Relaxed structures: P-1 HfZrO4(001) [baddeleyite (001)] on Fd-3m Ca2Ta2O7(100)

2 cells of HfZrO4(001) on 1 of Ca2Ta2O7(100), with [1-10] along [011]; the film is strained by +1.7% and +0.2% in the plane and −0.8% along its normal. The learned potential PET-MAD placed the film on the substrate, for up to three pairs of terminations. DFT then relaxed up to 6 Å on each side of the interface, with the rest of the substrate held and the rest of the film rigid, and the same atoms of each slab alone.

The interface (14 Ca, 16 Hf, 113 O, 14 Ta and 16 Zr atoms), relaxed in r2SCAN+rVV10:
173
Lattice="7.3624 0 0 0 7.3624 0 0 0 56" pbc="T T F"
O 6.198 1.762 7.494
Ca 4.042 1.666 8.815
Ta 7.317 1.799 8.906
O 1.456 0.627 9.44
O 0.443 3.461 9.379
O 3.702 3.273 10.047
O 6.111 5.891 9.993
O 5.98 1.492 10.165
O 3.764 0.005 10.537
Ca 5.628 3.789 11.08
Ca 1.924 3.752 11.234
Ta 5.646 7.126 11.179
Ta 1.981 0.118 11.268
O 0.133 7.338 11.915
O 2.337 5.907 12.323
O 2.256 1.55 12.394
O 0.037 3.694 12.52
O 5.15 1.343 12.619
O 5.164 5.869 12.566
O 3.668 3.697 13.136
Ca 7.352 1.842 13.778
Ta 3.79 1.857 13.778
Ta 3.693 5.524 13.831
Ca 7.355 5.497 13.83
O 3.681 0 14.509
O 0 0 15.104
O 2.261 2.261 15.104
O 5.101 2.261 15.104
O 2.261 5.101 15.104
O 5.101 5.101 15.104
O 0 3.681 15.699
Ca 1.841 0 16.406
Ca 5.522 0 16.406
Ta 1.841 3.681 16.406
Ta 5.522 3.681 16.406
O 3.681 3.681 17.112
O 3.681 0 17.707
O 1.42 2.261 17.707
O 5.943 2.261 17.707
O 1.42 5.101 17.707
O 5.943 5.101 17.707
O 0 0 18.302
Ta 0 1.841 19.009
Ca 3.681 1.841 19.009
Ta 0 5.522 19.009
Ca 3.681 5.522 19.009
O 0 3.681 19.715
O 1.42 1.42 20.31
O 5.943 1.42 20.31
O 3.681 3.681 20.31
O 1.42 5.943 20.31
O 5.943 5.943 20.31
O 3.681 0 20.905
Ca 1.822 3.709 21.573
Ca 5.532 3.727 21.584
Ta 1.842 7.25 21.64
Ta 5.524 7.356 21.594
O 7.354 0.033 22.247
O 7.36 3.703 22.828
O 2.168 1.502 22.94
O 2.325 5.949 22.892
O 5.161 5.923 22.888
O 5.113 1.409 23.026
O 3.766 3.639 23.606
Ta 3.551 1.79 24.106
Ca 7.303 1.822 24.069
Ca 7.36 5.441 24.299
Ta 3.97 5.487 24.368
O 3.729 0.031 24.885
O 0.43 0.049 25.171
O 2.368 5.09 25.531
O 5.262 5.097 25.525
O 0.321 3.4 25.832
O 2.789 2.264 25.89
Ca 1.989 7.297 26.505
Ta 1.828 3.738 26.741
O 1.963 5.443 27.972
O 3.56 3.427 28.193
O 0.147 7.361 28.22
O 0.579 3.453 28.459
O 4.005 0.004 28.598
Hf 3.709 5.34 29.11
Hf 0.133 1.641 29.233
Zr 0.362 5.595 29.333
Zr 3.908 1.801 29.421
O 5.708 5.162 29.637
O 1.977 1.528 29.898
O 5.839 2.174 30.305
O 2.242 5.927 30.487
O 3.718 3.861 30.75
O 0.024 0.089 30.804
O 0.302 4.454 31.226
O 3.946 0.843 31.386
Zr 5.639 4.136 31.6
Zr 1.936 0.405 31.737
Hf 5.832 0.649 32.096
Hf 2.177 4.329 32.096
O 1.738 2.341 32.414
O 5.43 6.01 32.372
O 6.198 2.562 33.001
O 2.517 6.23 33.086
O 0.383 0.363 33.332
O 4.073 4.048 33.309
O 4.859 0.582 33.998
O 1.177 4.263 33.998
Hf 0.705 2.266 34.266
Hf 4.386 5.947 34.266
Zr 4.63 2.501 34.697
Zr 0.949 6.182 34.697
O 2.625 2.029 34.955
O 6.307 5.71 34.955
O 6.547 2.83 35.673
O 2.865 6.512 35.673
O 0.636 0.73 35.887
O 4.318 4.412 35.887
O 4.558 1.528 36.602
O 0.877 5.209 36.602
Zr 2.552 1.056 36.862
Zr 6.234 4.737 36.862
Hf 6.477 1.292 37.292
Hf 2.796 4.973 37.292
O 2.319 2.977 37.556
O 6 6.658 37.556
O 6.8 3.191 38.265
O 3.119 6.873 38.265
O 0.991 0.998 38.477
O 4.673 4.679 38.477
O 5.471 1.21 39.178
O 1.79 4.891 39.178
Hf 1.317 2.895 39.447
Hf 4.998 6.576 39.447
Zr 5.243 3.129 39.878
Zr 1.561 6.81 39.878
O 3.238 2.657 40.135
O 6.919 6.338 40.135
O 7.159 3.459 40.854
O 3.478 7.14 40.854
O 1.249 1.359 41.067
O 4.93 5.04 41.067
O 5.171 2.156 41.782
O 1.49 5.838 41.782
Zr 3.165 1.685 42.043
Zr 6.846 5.366 42.043
Hf 7.089 1.92 42.473
Hf 3.408 5.601 42.473
O 2.932 3.605 42.736
O 6.613 7.286 42.736
O 3.709 0.14 43.407
O 0.027 3.821 43.407
O 1.595 1.646 43.731
O 5.276 5.327 43.731
O 6.032 1.848 44.319
O 2.351 5.53 44.319
Hf 1.964 3.537 44.67
Hf 5.645 7.219 44.67
Zr 2.175 0.064 45.051
Zr 5.857 3.745 45.051
O 3.838 3.366 45.428
O 0.157 7.048 45.428
O 4.059 0.303 45.941
O 0.378 3.984 45.941
O 1.934 1.998 46.483
O 5.615 5.68 46.483
O 5.801 2.549 46.885
O 2.12 6.23 46.885
Zr 3.854 2.349 47.399
Zr 0.173 6.03 47.399
Hf 0.262 2.512 47.596
Hf 3.943 6.193 47.596
O 0.056 0.515 48.182
O 3.737 4.196 48.182
O 3.946 0.602 48.512
O 0.265 4.283 48.512

The strained slab of P-1 HfZrO4(001) [baddeleyite (001)] alone (16 Hf, 64 O and 16 Zr atoms), relaxed in r2SCAN+rVV10:
96
Lattice="7.3624 0 0 0 7.3624 0 0 0 33.6" pbc="T T F"
O 3.853 3.574 6.658
O 0.174 7.251 6.658
O 0.39 3.665 7.016
O 4.072 7.35 7.017
Hf 0.171 1.649 7.577
Hf 3.853 5.335 7.577
Zr 3.941 1.835 7.782
Zr 0.26 5.512 7.781
O 1.993 1.619 8.277
O 5.675 5.301 8.278
O 5.866 2.188 8.698
O 2.185 5.869 8.698
O 0.05 0.194 9.22
O 3.731 3.874 9.22
O 3.953 0.829 9.758
O 0.273 4.509 9.757
Zr 1.939 0.429 10.117
Zr 5.62 4.109 10.117
Hf 5.831 0.639 10.503
Hf 2.151 4.32 10.504
O 1.756 2.332 10.842
O 5.438 6.013 10.842
O 6.204 2.536 11.442
O 2.522 6.217 11.442
O 0.404 0.356 11.757
O 4.085 4.037 11.757
O 4.862 0.575 12.428
O 1.18 4.256 12.428
Hf 0.708 2.259 12.697
Hf 4.389 5.94 12.697
Zr 4.633 2.494 13.127
Zr 0.952 6.175 13.127
O 2.628 2.021 13.384
O 6.309 5.702 13.384
O 6.55 2.823 14.103
O 2.868 6.504 14.103
O 0.639 0.723 14.317
O 4.32 4.404 14.317
O 4.561 1.521 15.032
O 0.88 5.202 15.032
Zr 2.555 1.049 15.292
Zr 6.236 4.73 15.292
Hf 6.479 1.284 15.722
Hf 2.798 4.966 15.722
O 2.322 2.969 15.986
O 6.003 6.65 15.986
O 6.803 3.184 16.695
O 3.122 6.865 16.695
O 0.994 0.99 16.907
O 4.675 4.671 16.907
O 5.474 1.203 17.608
O 1.793 4.884 17.608
Hf 1.32 2.887 17.877
Hf 5.001 6.568 17.877
Zr 5.245 3.122 18.308
Zr 1.564 6.803 18.308
O 3.241 2.65 18.565
O 6.922 6.331 18.565
O 7.162 3.451 19.284
O 3.481 7.133 19.284
O 1.252 1.351 19.497
O 4.933 5.032 19.497
O 5.173 2.149 20.212
O 1.492 5.83 20.212
Zr 3.167 1.677 20.473
Zr 6.849 5.358 20.473
Hf 7.092 1.913 20.903
Hf 3.411 5.594 20.903
O 2.934 3.597 21.166
O 6.615 7.279 21.166
O 3.711 0.133 21.837
O 0.03 3.814 21.837
O 1.597 1.638 22.161
O 5.279 5.319 22.161
O 6.035 1.841 22.75
O 2.354 5.522 22.75
Hf 1.966 3.53 23.1
Hf 5.647 7.211 23.1
Zr 2.178 0.056 23.481
Zr 5.859 3.737 23.481
O 3.841 3.359 23.858
O 0.159 7.04 23.858
O 4.062 0.296 24.371
O 0.381 3.977 24.371
O 1.936 1.991 24.913
O 5.618 5.672 24.913
O 5.804 2.541 25.315
O 2.122 6.223 25.315
Zr 3.857 2.342 25.829
Zr 0.176 6.023 25.829
Hf 0.265 2.505 26.026
Hf 3.946 6.186 26.026
O 0.059 0.507 26.612
O 3.74 4.189 26.612
O 3.949 0.594 26.942
O 0.268 4.275 26.942

The interface (14 Ca, 16 Hf, 113 O, 14 Ta and 16 Zr atoms), relaxed in r2SCAN+rVV10:
173
Lattice="7.3624 0 0 0 7.3624 0 0 0 56" pbc="T T F"
O 6.198 1.762 7.505
Ca 4.042 1.666 8.825
Ta 7.317 1.799 8.916
O 0.443 3.461 9.39
O 1.456 0.627 9.451
O 6.111 5.891 10.004
O 3.702 3.273 10.058
O 5.98 1.492 10.175
O 3.764 0.005 10.548
Ca 5.628 3.789 11.09
Ca 1.924 3.752 11.245
Ta 5.646 7.126 11.189
Ta 1.981 0.118 11.278
O 0.133 7.338 11.926
O 2.337 5.907 12.334
O 2.256 1.55 12.405
O 0.037 3.694 12.53
O 5.15 1.343 12.629
O 5.164 5.869 12.576
O 3.668 3.697 13.147
Ca 7.352 1.842 13.789
Ta 3.79 1.857 13.789
Ta 3.693 5.524 13.841
Ca 7.355 5.497 13.84
O 3.681 0 14.52
O 0 0 15.115
O 2.261 2.261 15.115
O 5.101 2.261 15.115
O 2.261 5.101 15.115
O 5.101 5.101 15.115
O 0 3.681 15.71
Ca 1.841 0 16.416
Ca 5.522 0 16.416
Ta 1.841 3.681 16.416
Ta 5.522 3.681 16.416
O 3.681 3.681 17.123
O 3.681 0 17.718
O 1.42 2.261 17.718
O 5.943 2.261 17.718
O 1.42 5.101 17.718
O 5.943 5.101 17.718
O 0 0 18.313
Ta 0 1.841 19.019
Ca 3.681 1.841 19.019
Ta 0 5.522 19.019
Ca 3.681 5.522 19.019
O 0 3.681 19.726
O 1.42 1.42 20.321
O 5.943 1.42 20.321
O 3.681 3.681 20.321
O 1.42 5.943 20.321
O 5.943 5.943 20.321
O 3.681 0 20.916
Ca 1.825 3.714 21.591
Ca 5.534 3.725 21.593
Ta 1.84 7.252 21.649
Ta 5.524 7.356 21.605
O 7.354 0.032 22.257
O 7.36 3.704 22.848
O 2.325 5.947 22.897
O 5.163 5.922 22.902
O 5.118 1.407 23.038
O 2.165 1.501 22.95
O 3.764 3.638 23.597
Ta 3.553 1.791 24.111
Ca 7.304 1.819 24.083
Ca 7.346 5.435 24.323
Ta 3.958 5.482 24.368
O 3.721 0.026 24.886
O 0.419 0.043 25.184
O 2.341 5.08 25.517
O 5.235 5.086 25.544
O 2.795 2.271 25.884
O 0.316 3.359 25.885
Ca 1.988 7.301 26.505
Ta 1.839 3.743 26.757
O 1.969 5.454 27.963
O 3.528 3.403 28.197
O 0.133 7.317 28.223
O 0.579 3.501 28.501
O 4.011 0.046 28.61
Zr 3.728 5.371 29.095
Zr 0.089 1.629 29.19
Hf 0.371 5.562 29.343
Hf 3.861 1.826 29.466
O 5.719 5.146 29.639
O 1.94 1.514 29.892
O 5.797 2.181 30.298
O 2.214 5.932 30.479
O 3.718 3.842 30.743
O 0.004 0.068 30.792
O 0.271 4.447 31.229
O 3.894 0.837 31.389
Hf 5.622 4.11 31.592
Hf 1.889 0.379 31.723
Zr 5.799 0.634 32.08
Zr 2.157 4.313 32.089
O 1.717 2.311 32.402
O 5.402 5.98 32.351
O 6.17 2.568 32.99
O 2.486 6.237 33.079
O 0.377 0.329 33.324
O 4.074 4.015 33.306
O 4.864 0.578 34.005
O 1.182 4.259 34.005
Zr 0.711 2.253 34.266
Zr 4.392 5.934 34.266
Hf 4.627 2.497 34.696
Hf 0.946 6.178 34.696
O 2.631 2.02 34.959
O 6.312 5.701 34.959
O 6.527 2.82 35.668
O 2.846 6.501 35.668
O 0.652 0.692 35.88
O 4.333 4.374 35.88
O 4.546 1.491 36.582
O 0.865 5.172 36.582
Hf 2.549 1.018 36.851
Hf 6.23 4.7 36.851
Zr 6.465 1.262 37.282
Zr 2.783 4.944 37.282
O 2.311 2.939 37.539
O 5.992 6.62 37.539
O 6.794 3.179 38.258
O 3.113 6.86 38.258
O 1.013 0.95 38.471
O 4.694 4.631 38.471
O 5.492 1.19 39.186
O 1.811 4.872 39.186
Zr 1.339 2.866 39.447
Zr 5.02 6.547 39.447
Hf 5.255 3.109 39.877
Hf 1.574 6.79 39.877
O 3.259 2.632 40.14
O 6.94 6.314 40.14
O 7.155 3.433 40.849
O 3.474 7.114 40.849
O 1.28 1.305 41.061
O 4.961 4.986 41.061
O 5.174 2.103 41.763
O 1.493 5.785 41.763
Hf 3.177 1.631 42.031
Hf 6.858 5.312 42.031
Zr 7.093 1.875 42.462
Zr 3.412 5.556 42.462
O 2.939 3.551 42.719
O 6.621 7.232 42.719
O 3.724 0.115 43.405
O 0.043 3.796 43.405
O 1.638 1.581 43.722
O 5.319 5.262 43.722
O 6.073 1.823 44.325
O 2.392 5.505 44.325
Zr 2.004 3.496 44.67
Zr 5.685 7.177 44.67
Hf 2.227 0.039 45.05
Hf 5.908 3.72 45.05
O 3.893 3.311 45.411
O 0.212 6.992 45.411
O 4.094 0.291 45.944
O 0.412 3.973 45.944
O 1.97 1.927 46.465
O 5.651 5.608 46.465
O 5.837 2.518 46.875
O 2.156 6.2 46.875
Hf 3.893 2.275 47.341
Hf 0.212 5.956 47.341
Zr 0.292 2.448 47.617
Zr 3.973 6.129 47.617
O 0.061 0.421 48.154
O 3.743 4.102 48.154
O 3.963 0.567 48.499
O 0.282 4.248 48.499

The strained slab of P-1 HfZrO4(001) [baddeleyite (001)] alone (16 Hf, 64 O and 16 Zr atoms), relaxed in r2SCAN+rVV10:
96
Lattice="7.3624 0 0 0 7.3624 0 0 0 33.6" pbc="T T F"
O 3.853 3.537 6.669
O 0.172 7.22 6.669
O 4.084 0.016 7.035
O 0.404 3.698 7.035
Zr 0.155 1.653 7.546
Zr 3.836 5.333 7.546
Hf 3.918 1.837 7.833
Hf 0.237 5.52 7.833
O 1.974 1.593 8.282
O 5.655 5.274 8.282
O 5.842 2.189 8.708
O 2.161 5.87 8.708
O 0.037 0.149 9.218
O 3.718 3.83 9.218
O 3.913 0.821 9.769
O 0.231 4.503 9.77
Hf 1.905 0.397 10.115
Hf 5.586 4.078 10.115
Zr 5.809 0.619 10.498
Zr 2.127 4.3 10.498
O 1.73 2.297 10.832
O 5.412 5.978 10.832
O 6.175 2.538 11.443
O 2.493 6.22 11.443
O 0.402 0.318 11.756
O 4.084 4 11.756
O 4.87 0.566 12.443
O 1.188 4.247 12.443
Zr 0.717 2.241 12.703
Zr 4.398 5.923 12.703
Hf 4.633 2.485 13.133
Hf 0.952 6.166 13.133
O 2.637 2.008 13.396
O 6.318 5.689 13.396
O 6.533 2.808 14.105
O 2.852 6.489 14.105
O 0.658 0.681 14.318
O 4.339 4.362 14.318
O 4.552 1.479 15.019
O 0.871 5.16 15.019
Hf 2.555 1.006 15.288
Hf 6.236 4.688 15.288
Zr 6.471 1.25 15.719
Zr 2.789 4.932 15.719
O 2.317 2.927 15.976
O 5.998 6.608 15.976
O 6.8 3.167 16.695
O 3.119 6.848 16.695
O 1.019 0.938 16.908
O 4.7 4.619 16.908
O 5.498 1.179 17.623
O 1.817 4.86 17.623
Zr 1.345 2.854 17.884
Zr 5.026 6.535 17.884
Hf 5.262 3.097 18.314
Hf 1.58 6.778 18.314
O 3.265 2.621 18.577
O 6.946 6.302 18.577
O 7.161 3.421 19.286
O 3.48 7.102 19.286
O 1.286 1.293 19.498
O 4.968 4.974 19.498
O 5.18 2.091 20.2
O 1.499 5.773 20.2
Hf 3.183 1.619 20.469
Hf 6.864 5.3 20.469
Zr 7.099 1.863 20.899
Zr 3.418 5.544 20.899
O 2.946 3.539 21.157
O 6.627 7.221 21.157
O 3.73 0.103 21.843
O 0.049 3.784 21.843
O 1.644 1.569 22.16
O 5.326 5.25 22.16
O 6.079 1.812 22.762
O 2.398 5.493 22.762
Zr 2.01 3.484 23.107
Zr 5.691 7.165 23.107
Hf 2.233 0.027 23.487
Hf 5.914 3.709 23.487
O 3.899 3.299 23.848
O 0.218 6.98 23.848
O 4.1 0.28 24.381
O 0.419 3.961 24.381
O 1.976 1.915 24.902
O 5.657 5.596 24.902
O 5.843 2.506 25.312
O 2.162 6.188 25.312
Hf 3.899 2.263 25.778
Hf 0.218 5.944 25.778
Zr 0.298 2.436 26.054
Zr 3.979 6.117 26.054
O 0.068 0.409 26.592
O 3.749 4.09 26.592
O 3.969 0.555 26.936
O 0.288 4.237 26.936
